Relaxed structures: Fm-3m TaC(100) on P63/mmc MoTe2(0001)

8 cells of TaC(100) on 7 of MoTe2(0001), with [01-1] along [1-100]; the film is strained by −1.5% and −2.5% in the plane and +0.7% along its normal. The learned potential PET-MAD placed the film on the substrate, for up to three pairs of terminations. DFT then relaxed up to 6 Å on each side of the interface, with the rest of the substrate held and the rest of the film rigid, and the same atoms of each slab alone.

The strained slab of Fm-3m TaC(100) alone (48 C and 48 Ta atoms), relaxed in r2SCAN+rVV10:
96
Lattice="0 6.1415 0 -12.4104 -3.0708 0 0 0 25.6" pbc="T T F"
C -9.67 0.518 7.119
C -6.568 0.519 7.119
C -3.465 0.519 7.119
C -0.363 0.518 7.119
C -9.671 3.589 7.119
C -6.568 3.589 7.119
C -3.465 3.589 7.119
C -0.363 3.589 7.119
Ta -11.222 -1.017 7.339
Ta -8.119 -1.017 7.339
Ta -5.016 -1.017 7.339
Ta -11.222 2.054 7.339
Ta -8.119 2.054 7.339
Ta -5.016 2.054 7.339
Ta -1.914 2.054 7.339
Ta -1.914 5.125 7.339
C -11.222 -1.017 9.418
C -8.119 -1.017 9.418
C -5.016 -1.017 9.418
C -11.222 2.054 9.418
C -8.119 2.054 9.418
C -5.017 2.054 9.418
C -1.914 2.054 9.418
C -1.914 5.125 9.418
Ta -9.671 0.518 9.485
Ta -6.568 0.519 9.485
Ta -3.465 0.519 9.485
Ta -0.363 0.518 9.485
Ta -9.671 3.589 9.485
Ta -6.568 3.589 9.485
Ta -3.465 3.589 9.485
Ta -0.363 3.59 9.485
Ta -11.222 -1.016 11.641
Ta -8.119 -1.016 11.641
Ta -5.017 -1.016 11.641
Ta -11.222 2.055 11.641
Ta -8.12 2.055 11.641
Ta -5.017 2.055 11.641
Ta -1.914 2.055 11.641
Ta -1.914 5.125 11.641
C -9.671 0.519 11.708
C -6.568 0.519 11.708
C -3.466 0.519 11.708
C -0.363 0.519 11.708
C -9.671 3.59 11.708
C -6.568 3.59 11.708
C -3.466 3.59 11.708
C -0.363 3.59 11.708
C -11.222 -1.017 13.921
C -8.119 -1.017 13.921
C -5.017 -1.017 13.921
Ta -9.67 0.519 13.921
Ta -6.568 0.519 13.921
Ta -3.465 0.519 13.921
Ta -0.363 0.519 13.921
C -11.222 2.054 13.921
C -8.119 2.054 13.921
C -5.017 2.054 13.921
C -1.914 2.054 13.921
Ta -9.67 3.589 13.921
Ta -6.568 3.589 13.921
Ta -3.465 3.589 13.921
Ta -0.363 3.589 13.921
C -1.914 5.125 13.921
Ta -11.222 -1.016 16.102
Ta -8.12 -1.016 16.102
Ta -5.017 -1.016 16.102
Ta -11.222 2.055 16.102
Ta -8.12 2.055 16.102
Ta -5.017 2.055 16.102
Ta -1.915 2.055 16.102
Ta -1.915 5.126 16.102
C -9.671 0.52 16.182
C -6.568 0.521 16.182
C -3.466 0.52 16.182
C -0.363 0.52 16.182
C -9.671 3.591 16.182
C -6.568 3.591 16.182
C -3.466 3.591 16.182
C -0.363 3.591 16.182
Ta -9.667 0.524 18.253
Ta -6.564 0.524 18.253
Ta -3.461 0.524 18.253
Ta -0.359 0.524 18.253
Ta -9.667 3.595 18.253
Ta -6.564 3.595 18.253
Ta -3.461 3.595 18.253
Ta -0.359 3.595 18.253
C -11.218 -1.012 18.495
C -8.116 -1.012 18.495
C -5.013 -1.012 18.495
C -11.218 2.059 18.495
C -8.116 2.059 18.495
C -5.013 2.059 18.495
C -1.911 2.059 18.495
C -1.911 5.13 18.495
